Relaxed crystal structures

Ba3Si6O9N4 (P3), relaxed in r2SCAN:
{"group": "P3", "cell": {"a": 7.256, "c": 6.796}, "sites": [["Ba", "1a", 0, 0, 0], ["Ba", "1b", "1/3", "2/3", 0.1277], ["Ba", "1c", "2/3", "1/3", 0.1891], ["Si", "3d", 0.0403, 0.7868, 0.4843], ["Si", "3d", 0.451, 0.0738, 0.6962], ["O", "3d", 0.0097, 0.7205, 0.257], ["O", "3d", 0.1188, 0.4107, 0.5447], ["O", "3d", 0.3924, 0.016, 0.9226], ["N", "1a", 0, 0, 0.5333], ["N", "3d", 0.4251, 0.2942, 0.6319]]}

Ra3Si6O9N4 (P3), relaxed in r2SCAN:
{"group": "P3", "cell": {"a": 7.319, "c": 6.946}, "sites": [["Ra", "1a", 0, 0, 0], ["Ra", "1b", "1/3", "2/3", 0.1271], ["Ra", "1c", "2/3", "1/3", 0.1968], ["Si", "3d", 0.0412, 0.789, 0.4914], ["Si", "3d", 0.453, 0.0765, 0.6963], ["O", "3d", 0.0143, 0.7273, 0.2681], ["O", "3d", 0.1179, 0.4079, 0.5536], ["O", "3d", 0.4002, 0.023, 0.9193], ["N", "1a", 0, 0, 0.5404], ["N", "3d", 0.426, 0.2944, 0.6313]]}

Sr3Si6O9N4 (P3), relaxed in r2SCAN:
{"group": "P3", "cell": {"a": 7.104, "c": 6.59}, "sites": [["Sr", "1a", 0, 0, 0], ["Sr", "1b", "1/3", "2/3", 0.1126], ["Sr", "1c", "2/3", "1/3", 0.1533], ["Si", "3d", 0.0382, 0.7805, 0.4614], ["Si", "3d", 0.4455, 0.0676, 0.687], ["O", "3d", 0.0001, 0.703, 0.2296], ["O", "3d", 0.1203, 0.4162, 0.5191], ["O", "3d", 0.3745, 0.0002, 0.9175], ["N", "1a", 0, 0, 0.5037], ["N", "3d", 0.4219, 0.2937, 0.6275]]}

Ba3Ge6O9N4 (P3), relaxed in r2SCAN:
{"group": "P3", "cell": {"a": 7.54, "c": 6.974}, "sites": [["Ba", "1a", 0, 0, 0], ["Ba", "1b", "1/3", "2/3", 0.1364], ["Ba", "1c", "2/3", "1/3", 0.1727], ["Ge", "3d", 0.037, 0.7818, 0.4745], ["Ge", "3d", 0.4456, 0.0673, 0.6995], ["O", "3d", -0.0049, 0.7065, 0.2378], ["O", "3d", 0.1163, 0.4199, 0.5176], ["O", "3d", 0.3701, -0.0044, 0.9326], ["N", "1a", 0, 0, 0.5335], ["N", "3d", 0.4197, 0.2936, 0.6433]]}

Sr3Ge6O9N4 (P3), relaxed in r2SCAN:
{"group": "P3", "cell": {"a": 7.33, "c": 6.882}, "sites": [["Sr", "1a", 0, 0, 0], ["Sr", "1b", "1/3", "2/3", 0.1082], ["Sr", "1c", "2/3", "1/3", 0.1282], ["Ge", "3d", 0.0343, 0.772, 0.4448], ["Ge", "3d", 0.4379, 0.0596, 0.6852], ["O", "3d", -0.0139, 0.6838, 0.2077], ["O", "3d", 0.1162, 0.425, 0.4878], ["O", "3d", 0.3492, -0.0212, 0.9181], ["N", "1a", 0, 0, 0.4835], ["N", "3d", 0.4124, 0.2933, 0.6368]]}

Ge2ON2 (Cmc21), relaxed in r2SCAN:
{"group": "Cmc2_1", "cell": {"a": 9.33, "b": 5.775, "c": 5.124}, "sites": [["Ge", "8b", 0.1751, 0.1542, 0.295], ["N", "8b", 0.2084, 0.1283, 0.6442], ["O", "4a", 0, 0.2403, 0.2134]]}
